Relaxed point defects in Li2MgSnSe4 (Pmn21)

Each is one defect in a periodic cell, named by the atoms that it adds and removes. Nearby atoms may have rearranged, and its site needn't be the most stable one. Unless it was free, the lattice is the bulk crystal's, which may come from another functional.

Se in place of one Mg atom (Li12Mg5Se25Sn6, charge +3, atomic moments summing to 0.6 μB), loosely relaxed in r2SCAN+rVV10:
48
Lattice="0 7.2807 -6.7656 8.2348 0 -6.7656 -8.2348 -7.2807 -6.7656" pbc="T T T"
Se -0.054 -1.17 -17.694
Sn -0.046 1.215 -16.895
Se -2.195 -2.472 -14.539
Se -0.049 1.173 -14.369
Se 4.139 1.263 -14.402
Se 6.065 5.002 -14.396
Se -0.219 -5.867 -14.35
Se -4.131 1.221 -14.25
Mg 0.019 -1.304 -13.824
Li 2.016 2.158 -13.561
Sn -4.095 -1.179 -13.474
Li -2.14 -4.611 -13.336
Li -2.027 2.146 -13.263
Se 0.039 -1.26 -11.237
Se 6.238 2.405 -11.177
Se 2.129 2.535 -11.121
Se 2.034 -4.902 -10.991
Se -4.031 -1.409 -10.954
Se 4.147 -1.326 -10.985
Se 4.017 6.034 -11.026
Se -2.089 -4.741 -10.847
Se -1.939 2.317 -10.709
Li 2 -2.473 -10.403
Sn 0.235 1.069 -10.353
Mg 4.156 1.147 -10.418
Li 6.112 4.826 -10.314
Li -6.195 -2.367 -10.23
Mg -4.16 1.007 -10.213
Mg -4.103 -6.133 -10.051
Li -1.863 -2.35 -10.031
Li 2.129 4.797 -10.006
Se 2.018 -2.807 -7.775
Se 0.934 0.751 -7.808
Se 3.357 1.034 -7.809
Se -5.951 -2.523 -7.704
Se -1.59 -1.112 -7.575
Se 1.98 5.037 -7.557
Li -1.999 2.479 -6.962
Li -6.241 -4.91 -6.753
Sn 3.907 -1.346 -6.75
Sn -4.163 -1.078 -6.715
Mg -0.091 6.311 -6.7
Li 1.819 2.832 -6.503
Se -0.018 -2.315 -6.262
Se 2.046 2.431 -4.101
Se -0.017 -1.299 -3.887
Li -2.114 -2.539 -3.345
Sn -0.029 1.254 -3.338

Se in place of one Mg atom (Li12Mg5Se25Sn6, charge -1, atomic moments summing to 0.6 μB), loosely relaxed in r2SCAN+rVV10:
48
Lattice="0 7.2807 -6.7656 8.2348 0 -6.7656 -8.2348 -7.2807 -6.7656" pbc="T T T"
Se 0.068 -1.095 -17.694
Sn 0.024 1.313 -16.931
Se -2.134 -2.445 -14.411
Se 1.894 -2.399 -14.353
Se -4.146 1.134 -14.37
Se -0.004 1.406 -14.396
Se 0.013 -5.961 -14.295
Se 4.112 1.178 -14.318
Se 6.282 4.819 -14.325
Mg -0.143 -1.019 -13.693
Li -2.079 -4.837 -13.535
Sn -4.175 -1.24 -13.52
Li -2.124 2.32 -13.415
Li 2.1 2.429 -13.427
Se 0.106 -1.013 -11.181
Se 2.093 -4.768 -10.998
Se -2.019 -4.73 -10.999
Se -4.008 -1.255 -10.988
Se 4.173 6.056 -10.953
Se 4.127 -1.259 -10.914
Se -2.037 2.542 -10.916
Se 2.074 2.549 -10.897
Se 6.224 2.484 -10.945
Mg -4.101 -6.068 -10.197
Li -1.773 -2.3 -10.154
Li 6.241 4.898 -10.183
Li -6.102 -2.348 -10.113
Li 1.993 -2.347 -10.132
Mg -4.092 1.169 -10.142
Mg 4.147 1.191 -10.125
Sn 0.023 1.265 -10.1
Li 1.991 5.011 -10.141
Se -2.766 -2.797 -7.828
Se 2.329 -2.579 -7.669
Se -0.396 -2.123 -7.622
Se -0.029 0.85 -7.628
Se 2.034 4.753 -7.556
Se 4.13 1.17 -7.547
Li -6.148 -4.814 -6.777
Sn -4.322 -1.168 -6.658
Sn 4.203 -1.23 -6.727
Li 1.969 2.23 -6.714
Li -1.953 2.302 -6.737
Mg 0.044 6.181 -6.749
Se 0.052 -1.035 -4.358
Se 2.045 2.534 -4.172
Li -1.88 -2.279 -3.374
Sn 0.032 1.191 -3.318

Li in place of one Se atom (Li13Mg6Se23Sn6, charge +3), loosely relaxed in r2SCAN+rVV10:
48
Lattice="0 7.2807 -6.7656 8.2348 0 -6.7656 -8.2348 -7.2807 -6.7656" pbc="T T T"
Se -0.024 -1.093 -17.592
Sn 0.044 1.375 -16.889
Mg 0.208 -1.27 -14.865
Se 0.085 1.204 -14.367
Se -3.938 1.252 -14.448
Se 6.228 4.86 -14.387
Se 0.076 -5.964 -14.299
Se 4.154 1.296 -14.318
Se -1.963 -2.514 -14.249
Li -2.081 -5.003 -13.559
Sn -4.012 -1.096 -13.584
Li -1.898 2.547 -13.585
Li 2.074 2.45 -13.52
Li -1.641 -2.423 -11.701
Se 2.128 -4.903 -11.126
Se -2.08 -4.799 -10.976
Se -3.762 -1.221 -11.038
Se 4.017 -1.187 -11.022
Se -2.032 2.548 -11.013
Se 2.116 2.559 -10.951
Se 4.154 5.852 -10.996
Se 6.244 2.466 -10.917
Li -6.04 -2.269 -10.556
Mg -4.112 -6.316 -10.265
Mg -4.052 1.152 -10.087
Mg 4.196 1.171 -10.069
Li 6.187 4.796 -10.083
Li 2.412 -2.727 -10.027
Li 2.049 4.998 -10.036
Sn 0.036 1.915 -9.824
Li -3.635 -3.331 -9.331
Se -5.805 -2.518 -7.865
Se -1.954 -2.293 -7.707
Se 2.071 -2.452 -7.614
Se 4.088 1.137 -7.526
Se 2.152 4.905 -7.486
Se 0.035 1.437 -7.421
Li -6.037 -4.872 -6.901
Sn 4.148 -1.261 -6.76
Sn -3.991 -1.089 -6.764
Mg 0.091 -1.08 -6.749
Li -2.102 2.532 -6.653
Mg 0.017 6.183 -6.734
Li 2.194 2.496 -6.645
Se 0.035 -1.123 -4.189
Se 2.131 2.467 -4.139
Li -2.089 -2.22 -3.393
Sn 0.05 1.24 -3.3

Li in place of one Se atom (Li13Mg6Se23Sn6, charge -1), relaxed in r2SCAN+rVV10:
48
Lattice="0 7.2807 -6.7656 8.2348 0 -6.7656 -8.2348 -7.2807 -6.7656" pbc="T T T"
Se 0.05 -0.858 -17.375
Sn -0.223 1.942 -16.448
Li 3.847 3.853 -15.999
Mg 0.154 -1.187 -14.749
Se -0.021 -6.034 -14.42
Se -4.157 1.325 -14.347
Se 3.897 1.253 -14.347
Se -2.075 -2.42 -14.204
Se 6.173 4.948 -14.23
Se -0.122 1.188 -14.014
Li -2.115 -4.906 -13.779
Sn -4.151 -1.069 -13.539
Li 1.992 2.42 -13.238
Se -2.219 -5.182 -11.274
Li -2.052 -2.66 -11.061
Se -4.074 -1.233 -11.01
Se 6.009 2.473 -10.895
Se -2.364 2.731 -10.888
Se 1.961 -4.626 -10.842
Se 3.727 -1.176 -10.808
Se 1.787 2.549 -10.759
Se 4.01 5.978 -10.807
Sn -0.321 0.96 -10.359
Mg -4.315 -6.109 -10.146
Li -6.16 -2.415 -10.149
Mg -4.24 1.13 -10.133
Mg 3.842 1.219 -10.063
Li 1.828 4.919 -10.059
Li 6.212 4.936 -10.107
Li 1.422 -2.168 -10.005
Se -1.041 -2.859 -8.766
Se -0.267 1.218 -7.692
Se -5.976 -2.497 -7.601
Se 2.186 -2.429 -7.475
Se 3.967 1.25 -7.462
Se 1.99 4.967 -7.488
Mg -0.067 -1.187 -7.005
Li 1.781 2.395 -6.881
Li -6.267 -4.787 -6.694
Li -2.103 -4.551 -6.74
Sn -3.786 -1.228 -6.679
Li -2.254 2.401 -6.745
Sn 4.128 -1.105 -6.567
Mg -0.029 6.243 -6.446
Se -0.133 -1.161 -4.369
Se 1.876 2.465 -4.3
Li -2.191 -2.092 -3.352
Sn -0.139 1.197 -3.442

Li in place of one Se atom (Li13Mg6Se23Sn6, charge -3), relaxed in r2SCAN+rVV10:
48
Lattice="0 7.2807 -6.7656 8.2348 0 -6.7656 -8.2348 -7.2807 -6.7656" pbc="T T T"
Se 0.061 -1.071 -17.583
Sn -0.321 1.776 -16.395
Mg 0.305 -1.284 -14.916
Se -2.027 -2.554 -14.616
Se 0.045 -5.927 -14.467
Se -4.007 1.282 -14.452
Se 3.797 1.432 -14.485
Se 6.236 5.013 -14.349
Sn -3.874 -1.113 -13.652
Li -2.088 -4.858 -13.636
Se -0.075 0.654 -13.432
Li -1.849 2.399 -13.393
Li 1.786 2.324 -13.248
Se -2.43 -4.711 -11.24
Se -3.925 -1.081 -11.127
Se 5.979 2.406 -11.065
Se 1.912 -4.516 -11.032
Se 4.073 5.989 -10.962
Se 3.659 -1.152 -10.929
Se -2.257 2.692 -10.892
Se 1.787 2.58 -10.746
Li -6.066 -2.397 -10.581
Sn -0.261 0.855 -10.361
Li 6.235 4.854 -10.399
Mg -4.217 -6.127 -10.264
Mg -4.327 1.287 -10.298
Mg 3.833 1.217 -10.159
Li 1.933 4.941 -10.079
Li 0.966 -2.317 -9.927
Li -3.079 -2.931 -9.669
Li 3.569 -3.305 -9.463
Se -1.068 -2.972 -8.25
Se -5.62 -2.488 -8
Se -0.228 1.307 -7.572
Se 4.062 1.276 -7.596
Se 2.136 -2.368 -7.526
Se 2.158 5.006 -7.531
Li 1.877 2.432 -6.967
Mg -0.093 -1.08 -6.866
Li -2.283 2.482 -6.916
Li -6.091 -4.673 -6.809
Sn -3.704 -0.992 -6.755
Sn 4.15 -1.083 -6.729
Mg 0.087 6.281 -6.602
Se 1.927 2.381 -4.384
Se -0.111 -1.173 -4.259
Sn -0.146 1.24 -3.498
Li -2.256 -2.12 -3.445

Li in place of one Se atom (Li13Mg6Se23Sn6, charge -2, atomic moments summing to 0.7 μB), relaxed in r2SCAN+rVV10:
48
Lattice="0 7.2807 -6.7656 8.2348 0 -6.7656 -8.2348 -7.2807 -6.7656" pbc="T T T"
Se 0.041 -0.941 -17.536
Sn -0.271 1.847 -16.402
Mg 0.298 -1.348 -14.917
Se -2.022 -2.56 -14.544
Se 3.875 1.371 -14.466
Se 0.026 -5.928 -14.441
Se -4.056 1.256 -14.419
Se 6.232 5.011 -14.341
Se -0.044 0.865 -13.822
Li -2.09 -4.882 -13.601
Sn -3.922 -1.143 -13.63
Li -1.949 2.512 -13.446
Li 1.918 2.41 -13.299
Se -2.421 -4.863 -11.171
Se -3.893 -1.131 -11.107
Se 5.994 2.424 -11.065
Se 1.946 -4.544 -10.965
Se 3.623 -1.141 -10.905
Se -2.296 2.734 -10.917
Se 4.036 5.933 -10.944
Se 1.791 2.595 -10.805
Li -6.09 -2.335 -10.542
Sn -0.277 0.934 -10.389
Mg -4.285 1.228 -10.269
Li 6.234 4.881 -10.347
Mg -4.302 -6.201 -10.223
Mg 3.835 1.241 -10.148
Li 1.882 4.934 -10.061
Li 1.121 -2.228 -9.978
Li -3.203 -3.054 -9.631
Li 3.675 -3.341 -9.427
Se -1.071 -2.949 -8.379
Se -5.634 -2.524 -7.959
Se -0.207 1.247 -7.684
Se 4.05 1.275 -7.57
Se 2.165 -2.389 -7.541
Se 2.115 4.984 -7.505
Li 1.86 2.411 -6.955
Mg -0.069 -1.133 -6.899
Li -2.226 2.464 -6.922
Li -6.115 -4.716 -6.784
Sn 4.152 -1.088 -6.703
Sn -3.7 -1.044 -6.714
Mg 0.06 6.289 -6.578
Se 1.906 2.414 -4.36
Se -0.112 -1.143 -4.288
Li -2.255 -2.069 -3.453
Sn -0.154 1.251 -3.467

Li in place of one Se atom (Li13Mg6Se23Sn6, charge -4, atomic moments summing to 0.6 μB), relaxed in r2SCAN+rVV10:
48
Lattice="0 7.2807 -6.7656 8.2348 0 -6.7656 -8.2348 -7.2807 -6.7656" pbc="T T T"
Se 0.061 -1.024 -17.616
Sn -0.361 1.786 -16.432
Mg 0.299 -1.289 -14.927
Se -1.797 -2.709 -14.676
Se 3.805 1.483 -14.462
Se 0.071 -6.007 -14.446
Se 6.2 5.007 -14.351
Sn -3.785 -1.141 -13.671
Li -2.046 -4.909 -13.64
Se -0.09 0.703 -13.486
Li -1.901 2.427 -13.445
Li 1.775 2.356 -13.274
Se -2.482 -4.696 -11.258
Se 5.968 2.374 -11.092
Se 1.924 -4.507 -11.011
Se -3.875 -1.068 -11.031
Se 3.666 -1.156 -10.924
Se -2.258 2.701 -10.904
Se 4.068 5.992 -10.921
Se 1.792 2.57 -10.776
Li -6.039 -2.323 -10.575
Sn -0.273 0.846 -10.423
Li 6.275 4.828 -10.38
Mg -4.326 1.269 -10.286
Mg -4.239 -6.105 -10.21
Mg 3.826 1.213 -10.15
Li 1.908 4.917 -10.017
Li 1.001 -2.291 -9.947
Li -3.192 -2.994 -9.584
Li 3.594 -3.317 -9.442
Se -1.073 -2.941 -8.302
Se -5.632 -2.431 -7.973
Se -4.043 -5.869 -7.689
Se -0.238 1.279 -7.613
Se 4.044 1.278 -7.585
Se 2.128 -2.356 -7.514
Se 2.095 4.913 -7.511
Li 1.835 2.439 -6.959
Mg -0.113 -1.091 -6.874
Li -2.255 2.486 -6.927
Li -6.095 -4.643 -6.81
Sn -3.7 -0.954 -6.773
Sn 4.137 -1.075 -6.69
Mg 0.105 6.196 -6.624
Se 1.905 2.407 -4.367
Se -0.102 -1.167 -4.268
Li -2.244 -2.119 -3.455
Sn -0.15 1.246 -3.466

Mg in place of one Se atom (Li12Mg7Se23Sn6, charge +2), relaxed in r2SCAN+rVV10:
48
Lattice="0 7.2807 -6.7656 8.2348 0 -6.7656 -8.2348 -7.2807 -6.7656" pbc="T T T"
Se -0.12 -0.934 -17.552
Sn 0.059 1.553 -16.905
Mg 0.206 -1.016 -14.782
Se -3.944 1.255 -14.524
Se 4.164 1.359 -14.385
Se 0.117 1.462 -14.392
Se 6.28 4.797 -14.353
Se 0.101 -6.001 -14.321
Se -1.826 -2.298 -13.892
Li -2.012 -4.879 -13.601
Sn -4.058 -1.069 -13.564
Li -1.97 2.566 -13.52
Li 2.169 2.504 -13.377
Se 2.089 -4.678 -11.168
Se 4.332 -1.259 -11.111
Se -2.079 -4.588 -10.984
Se -4.085 -1.091 -10.985
Se -1.912 2.46 -11.042
Se 4.111 5.821 -10.987
Se 1.962 2.189 -10.926
Se 6.266 2.492 -10.879
Mg -1.629 -1.886 -10.75
Li -6.26 -2.31 -10.467
Mg -4.113 -6.319 -10.349
Sn -0.093 0.739 -10.224
Mg -4.028 1.41 -10.182
Li 2.379 -2.42 -10.139
Mg 4.15 1.126 -10.148
Li 2.008 4.629 -10.114
Li 6.162 4.812 -9.935
Li -3.938 -3.458 -9.23
Se -1.959 -2.293 -7.906
Se -5.899 -2.425 -7.781
Se 2.142 -2.45 -7.657
Se 0.013 1.297 -7.669
Se 4.2 1.123 -7.541
Se 2.184 4.855 -7.5
Li -6.047 -4.854 -6.926
Sn 4.216 -1.28 -6.766
Sn -3.952 -1.013 -6.85
Mg 0.147 -1.036 -6.777
Li 2.113 2.327 -6.8
Li -1.967 2.416 -6.683
Mg 0.044 6.149 -6.741
Se 0.127 -1.168 -4.213
Se 2.13 2.473 -4.198
Li -1.868 -2.463 -3.388
Sn 0.061 1.187 -3.337

Mg in place of one Se atom (Li12Mg7Se23Sn6, charge +4), relaxed in r2SCAN+rVV10:
48
Lattice="0 7.2807 -6.7656 8.2348 0 -6.7656 -8.2348 -7.2807 -6.7656" pbc="T T T"
Sn 0.013 1.195 -18.047
Se 0.071 -1.257 -17.884
Se -1.996 -2.524 -14.484
Se -4.187 0.979 -14.479
Se 5.985 4.606 -14.455
Se -0.147 -6.249 -14.251
Li -2.302 -4.933 -13.694
Li -2.416 2.41 -13.736
Li 2.476 2.383 -13.728
Sn -4.065 -1.37 -13.574
Mg 0.058 -1.755 -13.277
Mg 0.032 3.893 -12.34
Se 1.951 2.448 -11.201
Se -1.904 2.461 -11.216
Se -2.099 -4.804 -11.068
Se 2.113 -4.765 -11.101
Se -3.985 -1.371 -11.052
Se 4.052 -1.277 -10.989
Se 4.139 5.859 -11.02
Se 6.207 2.455 -10.949
Se 0.024 -1.252 -10.815
Mg -4.096 1.039 -10.391
Mg -4.105 -6.297 -10.267
Li -6.085 -2.357 -10.23
Mg 4.144 1.134 -10.201
Li 6.257 4.893 -10.22
Sn 0.018 1.149 -10.14
Li 2.09 4.875 -10.086
Li -1.993 -2.477 -10.019
Li 2.051 -2.447 -10.021
Se -3.973 0.973 -7.804
Se -6.089 -2.536 -7.706
Se 3.911 1.008 -7.66
Se -0.021 1.641 -7.684
Se 2.166 4.617 -7.635
Se 1.808 -2.477 -7.476
Se -1.856 -2.43 -7.457
Li -6.145 -4.977 -6.945
Mg -0.038 5.767 -6.947
Sn 4.071 -1.329 -6.758
Mg 0.001 -0.68 -6.812
Sn -4.105 -1.312 -6.733
Li -2.201 2.319 -6.695
Li 2.121 2.361 -6.615
Se 0.013 -1.128 -4.198
Se 2.066 2.448 -4.113
Li -2.117 -2.357 -3.383
Sn 0.012 1.285 -3.293

Mg in place of one Se atom (Li12Mg7Se23Sn6, charge -2), relaxed in r2SCAN+rVV10:
48
Lattice="0 7.2807 -6.7656 8.2348 0 -6.7656 -8.2348 -7.2807 -6.7656" pbc="T T T"
Se 0.001 -1.191 -17.868
Sn -0.219 1.179 -16.8
Se -0.072 -6.039 -14.491
Se 1.76 -2.349 -14.404
Se -1.94 -2.074 -14.39
Mg 0.259 2.455 -14.221
Li -2.044 -4.632 -13.793
Sn -4.104 -1.066 -13.559
Mg 0.133 -0.577 -13.621
Li 2.811 2.262 -13.095
Se -2.166 -4.87 -11.332
Se 0.03 -1.057 -11.081
Se 1.957 -4.861 -10.993
Se -4.121 -1.243 -11.028
Se 6.083 2.48 -10.996
Se 4.152 6.018 -10.982
Se -2.154 2.507 -10.893
Se 2.001 2.579 -10.789
Se 3.914 -1.22 -10.742
Li -1.977 -2.522 -10.478
Mg -4.138 -6.078 -10.318
Li 6.253 4.924 -10.178
Li 2.006 5.043 -10.212
Li -6.256 -2.372 -10.149
Mg -4.256 1.142 -10.08
Sn -0.066 1.238 -10.124
Mg 4.051 1.152 -10.056
Li 1.926 -2.52 -10.021
Se -1.321 -3.001 -8.086
Se -4.234 -5.973 -7.702
Se 2.144 4.899 -7.685
Se -3.956 0.796 -7.571
Se 0.046 1.137 -7.585
Se -1.931 4.727 -7.6
Se 4.135 1.253 -7.538
Se 2.22 -2.793 -7.445
Mg 0.132 -1.335 -6.909
Li 2.056 2.465 -6.851
Li -6.344 -4.739 -6.779
Sn 4.243 -1.226 -6.798
Li -2.075 2.276 -6.794
Mg 0.054 6.136 -6.834
Sn -4.09 -1.714 -6.613
Li -2.703 -4.364 -6.55
Se -0.111 -1.176 -4.325
Se 1.961 2.48 -4.312
Sn -0.072 1.219 -3.481
Li -2.184 -2.324 -3.326

Mg in place of one Se atom (Li12Mg7Se23Sn6, charge -4), loosely relaxed in r2SCAN+rVV10:
48
Lattice="0 7.2807 -6.7656 8.2348 0 -6.7656 -8.2348 -7.2807 -6.7656" pbc="T T T"
Se 0.037 -1.361 -17.924
Sn -0.159 1.026 -16.661
Se -4.089 1.139 -14.486
Se 4.06 1.217 -14.48
Se 0.024 -6.054 -14.427
Se 6.201 4.748 -14.426
Se 1.98 -2.445 -14.347
Se -1.817 -2.337 -14.285
Li -2.022 -4.812 -13.669
Li -2.042 2.477 -13.731
Sn -3.947 -1.206 -13.503
Se -0.004 1.076 -13.455
Li 2.141 2.379 -13.364
Mg 0.294 -1.344 -12.685
Se -2.571 3.033 -11.341
Se 1.873 -5.059 -11.18
Se -2.147 -4.933 -11.24
Se -3.91 -1.164 -10.96
Se 6.059 2.433 -11
Se 4.185 6.006 -11
Se 3.557 -1.018 -10.892
Sn -0.344 1.514 -10.901
Se 2.055 2.817 -10.88
Li -1.85 -2.613 -10.585
Mg -4.111 -6.122 -10.295
Mg -4.172 1.353 -10.25
Li 2.065 -2.857 -10.199
Li -6.159 -2.338 -10.122
Mg 3.892 1.304 -10.105
Li 6.309 4.843 -10.133
Li 2.101 5.073 -10.038
Mg 0.146 -0.823 -9.352
Se -1.249 -2.718 -8.179
Se 2.051 -2.428 -7.612
Se 4.152 1.174 -7.56
Se 2.235 4.783 -7.552
Se 0.038 0.952 -7.402
Li -6.137 -4.839 -6.887
Mg 0.062 6.064 -6.872
Sn 4.173 -1.257 -6.796
Li -2.062 2.22 -6.847
Li 2.006 2.282 -6.773
Sn -3.923 -1.335 -6.75
Mg -0.032 -1.348 -6.433
Se 2.018 2.456 -4.228
Se -0.151 -1.259 -3.928
Li -2.529 -2.118 -3.361
Sn -0.073 1.241 -3.431

Mg in place of one Se atom (Li12Mg7Se23Sn6, charge -1, atomic moments summing to 0.6 μB), loosely relaxed in r2SCAN+rVV10:
48
Lattice="0 7.2807 -6.7656 8.2348 0 -6.7656 -8.2348 -7.2807 -6.7656" pbc="T T T"
Se 0.03 -1.298 -17.805
Sn -0.183 0.925 -16.41
Se -0.123 -6.025 -14.482
Se -2.165 -2.399 -14.512
Se 2.061 -2.465 -14.382
Se 6.146 4.891 -14.364
Se -4.287 1.107 -14.291
Se 3.651 1.403 -14.33
Mg 1.435 2.711 -13.928
Mg -0.019 -1.184 -13.805
Li -2.039 -4.749 -13.462
Sn -4.169 -1.274 -13.417
Li -2.448 2.467 -13.296
Li 3.966 3.689 -12.711
Se -0.203 -1.11 -11.274
Se 1.984 2.67 -11.294
Se 6.064 2.432 -11.186
Se 4.094 6.006 -11.158
Se 3.893 -1.188 -11.055
Se -2.12 -5.101 -10.956
Se -4.079 -1.374 -10.879
Se -2.438 2.544 -10.858
Se 1.703 -4.946 -10.845
Li 1.82 -2.413 -10.394
Mg 3.938 1.206 -10.373
Li 6.197 4.841 -10.33
Sn -0.206 1.278 -10.236
Li 1.97 4.963 -10.219
Mg -4.218 -6.197 -10.106
Li -1.832 -2.729 -10.077
Li -6.235 -2.521 -10.133
Mg -4.417 1.126 -10.136
Se 2.297 -2.13 -7.774
Se 4.105 1.518 -7.761
Se -0.824 -3.508 -7.744
Se 2.046 4.804 -7.653
Se -0.165 1.072 -7.59
Li -2.204 2.263 -7.037
Sn -3.921 -1.195 -6.904
Sn 4.265 -0.818 -6.917
Mg 0.018 -1.327 -6.803
Li 1.863 2.366 -6.822
Mg 0.02 6.153 -6.78
Li -6.359 -4.837 -6.656
Se 1.971 2.349 -4.288
Se -0.167 -1.243 -4.231
Sn -0.129 1.176 -3.49
Li -2.324 -2.321 -3.383

Sn in place of one Se atom (Li12Mg6Se23Sn7, charge -2), loosely relaxed in r2SCAN+rVV10:
48
Lattice="0 7.2807 -6.7656 8.2348 0 -6.7656 -8.2348 -7.2807 -6.7656" pbc="T T T"
Se 0.037 -1.094 -17.716
Sn -0.01 1.362 -16.906
Se -4.031 1.056 -14.57
Se 0.034 -6.009 -14.542
Se 2.188 -2.392 -14.37
Se -1.841 -2.164 -14.427
Se 6.332 4.836 -14.352
Se 3.21 1.199 -14.226
Sn 0.224 2.102 -14.134
Li -1.876 -4.611 -13.711
Sn -4.023 -1.232 -13.491
Mg 0.309 -0.913 -13.513
Li -2.584 2.259 -12.997
Li 3.186 3.326 -12.722
Se 2.052 -4.893 -11.336
Se 4.033 5.773 -11.278
Se -2.124 -4.925 -11.233
Se 6.128 2.455 -11.159
Se -0.035 -1.23 -10.979
Se -4.053 -1.289 -10.929
Se 4.08 -1.23 -10.942
Se 1.892 2.514 -10.704
Se -2.241 2.358 -10.572
Mg -4.102 -6.385 -10.44
Li 2.072 -2.573 -10.294
Li 6.184 4.931 -10.27
Li -2.059 -2.67 -10.084
Li -6.196 -2.455 -10.146
Mg 4.094 1.169 -10.112
Mg -4.452 1.092 -9.967
Sn -0.094 1.096 -10.044
Li 2.023 4.996 -10.023
Se 1.771 -3.029 -7.748
Se -1.821 -3.187 -7.564
Se 4.283 1.524 -7.621
Se -0.081 0.983 -7.52
Se 2.111 4.866 -7.515
Sn 4.021 -1.103 -7.258
Li -6.079 -4.859 -7.111
Li -2.204 2.347 -7.061
Mg -0.067 -1.501 -6.862
Sn -3.802 -1.115 -6.867
Li 2.045 2.36 -6.887
Mg 0.031 6.206 -6.731
Se -0.042 -1.256 -4.286
Se 2.03 2.355 -4.311
Sn -0.071 1.158 -3.538
Li -2.089 -2.372 -3.309

Sn in place of one Se atom (Li12Mg6Se23Sn7, charge -1, atomic moments summing to 0.5 μB), loosely relaxed in r2SCAN+rVV10:
48
Lattice="0 7.2807 -6.7656 8.2348 0 -6.7656 -8.2348 -7.2807 -6.7656" pbc="T T T"
Se 0.028 -1.133 -17.813
Sn 0.012 1.27 -16.875
Se -0.008 -6.009 -14.502
Se -2.022 -2.335 -14.427
Se 2.019 -2.3 -14.391
Se -4.161 1.089 -14.442
Se 3.577 1.248 -14.362
Se 6.252 4.852 -14.377
Sn 0.304 1.792 -14.089
Li -1.985 -4.746 -13.647
Sn -4.112 -1.255 -13.468
Mg 0.002 -1.075 -13.432
Li -2.582 2.357 -13.102
Li 2.625 3.105 -13.019
Se 2.015 -4.841 -11.269
Se -2.087 -4.909 -11.171
Se 4.136 -1.275 -11.176
Se 6.122 2.44 -11.111
Se 4.121 5.94 -11.077
Se -4.073 -1.3 -10.922
Se -0.062 -1.286 -10.874
Se -2.161 2.412 -10.71
Se 1.96 2.436 -10.676
Li 2.151 -2.471 -10.37
Mg -4.105 -6.184 -10.264
Mg 4.12 1.04 -10.202
Li 6.265 4.875 -10.248
Li -6.239 -2.416 -10.132
Mg -4.346 1.146 -10.103
Li 2.014 4.923 -10.094
Li -2.038 -2.667 -10.015
Sn -0.107 1.084 -10.042
Se 2.271 -2.242 -7.818
Se -1.307 -3.37 -7.644
Se 4.167 1.339 -7.625
Se 2.095 4.784 -7.586
Se -0.223 1.081 -7.509
Sn -3.832 -1.232 -7.074
Li -6.195 -4.739 -7.013
Li -2.401 2.321 -6.973
Mg 0.077 -1.385 -6.816
Sn 4.276 -1.052 -6.843
Li 1.933 2.319 -6.834
Mg 0.071 6.172 -6.807
Se -0.024 -1.225 -4.251
Se 2.025 2.422 -4.29
Sn -0.054 1.197 -3.499
Li -2.121 -2.361 -3.399

Sn in place of one Li atom (Li11Mg6Se24Sn7, charge +3), loosely relaxed in r2SCAN+rVV10:
48
Lattice="0 7.2807 -6.7656 8.2348 0 -6.7656 -8.2348 -7.2807 -6.7656" pbc="T T T"
Se 0.022 -1.206 -17.747
Sn -0.132 1.131 -16.908
Se -0.094 -5.973 -14.413
Se -2.112 -2.351 -14.446
Se 4.003 1.116 -14.388
Se -4.079 1.188 -14.395
Se 0.016 1.288 -14.408
Se 6.158 4.801 -14.396
Se 2.067 -2.448 -14.344
Li -2.175 -4.714 -13.506
Sn -4.186 -1.315 -13.473
Mg -0.129 -1.072 -13.467
Li -1.99 2.495 -13.474
Li 2.059 2.45 -13.461
Se 2.063 -4.883 -10.992
Se -2.052 -4.773 -10.99
Se -4.116 -1.336 -10.964
Se 0.014 -1.149 -10.95
Se -1.999 2.468 -10.986
Se 2.076 2.463 -10.96
Se 6.142 2.457 -11.013
Se 4.131 5.972 -11.006
Se 4.164 -1.328 -10.944
Mg -4.142 -6.16 -10.378
Li -6.199 -2.419 -10.175
Li 2.043 -2.329 -10.162
Mg -3.924 1.057 -10.156
Li 2.072 4.865 -10.184
Li 6.189 4.857 -10.224
Li -1.988 -2.373 -10.148
Mg 4.106 1.112 -10.14
Sn 0.048 1.241 -10.102
Se 2.1 -2.494 -7.657
Se -2.033 -2.461 -7.637
Se 4.181 1.148 -7.576
Se -0.019 1.291 -7.578
Se 2.026 4.849 -7.642
Sn -6.185 -4.89 -6.801
Sn 4.122 -1.247 -6.776
Mg 0.07 -1.142 -6.834
Li -2.144 2.394 -6.818
Li 2.098 2.394 -6.829
Mg -0.056 6.057 -6.767
Sn -3.948 -1.18 -6.665
Se 0.035 -1.187 -4.236
Se 2.039 2.512 -4.232
Sn -0.021 1.219 -3.602
Li -1.98 -2.424 -3.372
